Relaxed structures from a DFT study of CCC adsorbed on Si-terminated NiSi2(111)

They can include metastable forms and reference structures, such as a clean host or a free molecule. Learned potentials proposed many of the starting structures, and made any amorphous part.

A slab (C3Ni36Si72), relaxed in rev-vdW-DF2 with the first 54 atoms held:
111
Lattice="11.5344 0 0 -5.7672 9.9891 0 0 0 25" pbc="T T F"
Si 0 2.22 6
Si 3.845 2.22 6
Si 7.69 2.22 6
Si -1.922 5.55 6
Si 1.922 5.55 6
Si 5.767 5.55 6
Si -3.845 8.879 6
Si 0 8.879 6
Si 3.845 8.879 6
Ni 1.922 1.11 6.785
Ni 5.767 1.11 6.785
Ni 9.612 1.11 6.785
Ni 0 4.44 6.785
Ni 3.845 4.44 6.785
Ni 7.69 4.44 6.785
Ni -1.922 7.769 6.785
Ni 1.922 7.769 6.785
Ni 5.767 7.769 6.785
Si 0 0 7.57
Si 3.845 0 7.57
Si 7.69 0 7.57
Si -1.922 3.33 7.57
Si 1.922 3.33 7.57
Si 5.767 3.33 7.57
Si -3.845 6.659 7.57
Si 0 6.659 7.57
Si 3.845 6.659 7.57
Si 1.922 1.11 9.139
Si 5.767 1.11 9.139
Si 9.612 1.11 9.139
Si 0 4.44 9.139
Si 3.845 4.44 9.139
Si 7.69 4.44 9.139
Si -1.922 7.769 9.139
Si 1.922 7.769 9.139
Si 5.767 7.769 9.139
Ni 0 0 9.924
Ni 3.845 0 9.924
Ni 7.69 0 9.924
Ni -1.922 3.33 9.924
Ni 1.922 3.33 9.924
Ni 5.767 3.33 9.924
Ni -3.845 6.659 9.924
Ni 0 6.659 9.924
Ni 3.845 6.659 9.924
Si 0 2.22 10.709
Si 3.845 2.22 10.709
Si 7.69 2.22 10.709
Si -1.922 5.55 10.709
Si 1.922 5.55 10.709
Si 5.767 5.55 10.709
Si -3.845 8.879 10.709
Si 0 8.879 10.709
Si 3.845 8.879 10.709
Si 3.87 0.008 12.28
Si -1.893 3.307 12.278
Si 1.968 3.296 12.281
Si 5.8 3.317 12.279
Si -3.82 6.646 12.28
Si 0.016 6.636 12.283
Si 3.872 6.629 12.271
Si -5.73 9.978 12.256
Si 1.937 9.979 12.273
Ni 1.95 5.501 13.043
Ni 0.001 8.874 13.043
Ni 3.893 8.873 13.015
Ni 0.036 2.189 13.061
Ni 3.905 2.219 13.13
Ni 7.719 2.196 13.064
Ni -1.906 5.522 13.064
Ni 5.792 5.537 13.064
Ni -3.82 8.874 13.059
Si 1.945 7.747 13.716
Si 0.029 4.412 13.841
Si -1.901 7.75 13.839
Si 1.969 1.1 13.878
Si 5.822 1.077 13.941
Si 9.647 1.09 13.857
Si 3.878 4.447 13.935
Si 7.7 4.407 13.87
Si 5.799 7.755 13.851
Si 3.892 8.853 15.342
Si 0.049 2.158 15.443
Si -1.912 5.5 15.449
Si -3.826 8.869 15.443
Si 3.942 2.222 15.537
Si 7.746 2.202 15.458
Si 1.955 5.489 15.452
Si 5.828 5.525 15.461
Si 0.013 8.854 15.454
Ni 1.918 7.713 15.907
Ni 0.017 4.366 16.124
Ni -1.929 7.738 16.122
Ni 9.655 1.038 16.17
Ni 2.004 1.101 16.183
Ni 7.731 4.407 16.179
Ni 5.776 7.761 16.163
Ni 5.889 1.046 16.285
Ni 3.898 4.493 16.28
Si -1.883 3.269 16.899
Si 1.956 3.329 16.924
Si -3.831 6.645 16.903
Si -0.072 6.565 16.927
Si -1.858 9.938 16.924
Si -5.712 9.968 16.912
Si 5.827 3.31 16.961
Si 3.804 6.864 17.055
Si 2.124 9.772 17.07
C 2.474 8.032 17.877
C 1.362 7.39 18.419
C 0.284 6.772 18.719

A slab (C3Ni36Si72), relaxed in rev-vdW-DF2 with the first 54 atoms held:
111
Lattice="11.5344 0 0 -5.7672 9.9891 0 0 0 25" pbc="T T F"
Si 0 2.22 6
Si 3.845 2.22 6
Si 7.69 2.22 6
Si -1.922 5.55 6
Si 1.922 5.55 6
Si 5.767 5.55 6
Si -3.845 8.879 6
Si 0 8.879 6
Si 3.845 8.879 6
Ni 1.922 1.11 6.785
Ni 5.767 1.11 6.785
Ni 9.612 1.11 6.785
Ni 0 4.44 6.785
Ni 3.845 4.44 6.785
Ni 7.69 4.44 6.785
Ni -1.922 7.769 6.785
Ni 1.922 7.769 6.785
Ni 5.767 7.769 6.785
Si 0 0 7.57
Si 3.845 0 7.57
Si 7.69 0 7.57
Si -1.922 3.33 7.57
Si 1.922 3.33 7.57
Si 5.767 3.33 7.57
Si -3.845 6.659 7.57
Si 0 6.659 7.57
Si 3.845 6.659 7.57
Si 1.922 1.11 9.139
Si 5.767 1.11 9.139
Si 9.612 1.11 9.139
Si 0 4.44 9.139
Si 3.845 4.44 9.139
Si 7.69 4.44 9.139
Si -1.922 7.769 9.139
Si 1.922 7.769 9.139
Si 5.767 7.769 9.139
Ni 0 0 9.924
Ni 3.845 0 9.924
Ni 7.69 0 9.924
Ni -1.922 3.33 9.924
Ni 1.922 3.33 9.924
Ni 5.767 3.33 9.924
Ni -3.845 6.659 9.924
Ni 0 6.659 9.924
Ni 3.845 6.659 9.924
Si 0 2.22 10.709
Si 3.845 2.22 10.709
Si 7.69 2.22 10.709
Si -1.922 5.55 10.709
Si 1.922 5.55 10.709
Si 5.767 5.55 10.709
Si -3.845 8.879 10.709
Si 0 8.879 10.709
Si 3.845 8.879 10.709
Si -1.905 3.314 12.27
Si 1.963 3.34 12.259
Si 5.79 3.32 12.278
Si -3.818 6.627 12.275
Si 0.017 6.624 12.272
Si 3.888 6.643 12.284
Si -1.903 9.949 12.269
Si -5.721 9.96 12.268
Si 1.939 9.956 12.28
Ni 0.065 2.22 13.006
Ni 3.855 2.193 13.054
Ni 7.695 2.201 13.063
Ni -1.905 5.507 13.084
Ni 5.813 5.524 13.114
Ni 1.958 5.554 13.083
Ni -3.812 8.835 13.075
Ni 0.012 8.825 13.055
Ni 3.887 8.859 13.06
Si 9.661 1.111 13.73
Si 5.761 1.06 13.812
Si 1.96 1.06 13.852
Si 0.042 4.435 13.866
Si 3.872 4.413 13.86
Si 7.726 4.407 13.948
Si -1.901 7.703 13.885
Si 5.797 7.748 13.906
Si 1.963 7.772 13.884
Si 0.149 2.224 15.309
Si 3.861 2.17 15.427
Si 7.606 2.188 15.401
Si -0.02 8.804 15.419
Si 3.903 8.872 15.44
Si -1.895 5.443 15.526
Si 5.816 5.517 15.51
Si 1.988 5.582 15.464
Si -3.773 8.804 15.454
Ni 9.698 1.178 15.947
Ni 5.775 1.035 16.13
Ni 1.933 1.04 16.19
Ni 0.122 4.433 16.192
Ni 3.866 4.42 16.158
Ni -1.894 7.678 16.185
Ni 1.982 7.818 16.22
Ni 5.806 7.777 16.244
Ni 7.659 4.307 16.308
Si 5.692 3.242 16.94
Si 2.012 3.257 16.909
Si 0.069 6.67 16.924
Si -1.904 9.912 16.91
Si 3.88 6.636 16.95
Si 7.72 6.585 16.965
Si 1.889 9.984 16.973
Si 0.015 0.002 17.087
C 8.668 2.647 17.102
Si -1.076 3.043 17.424
C 8.843 1.287 17.73
C 10.304 1.171 17.918
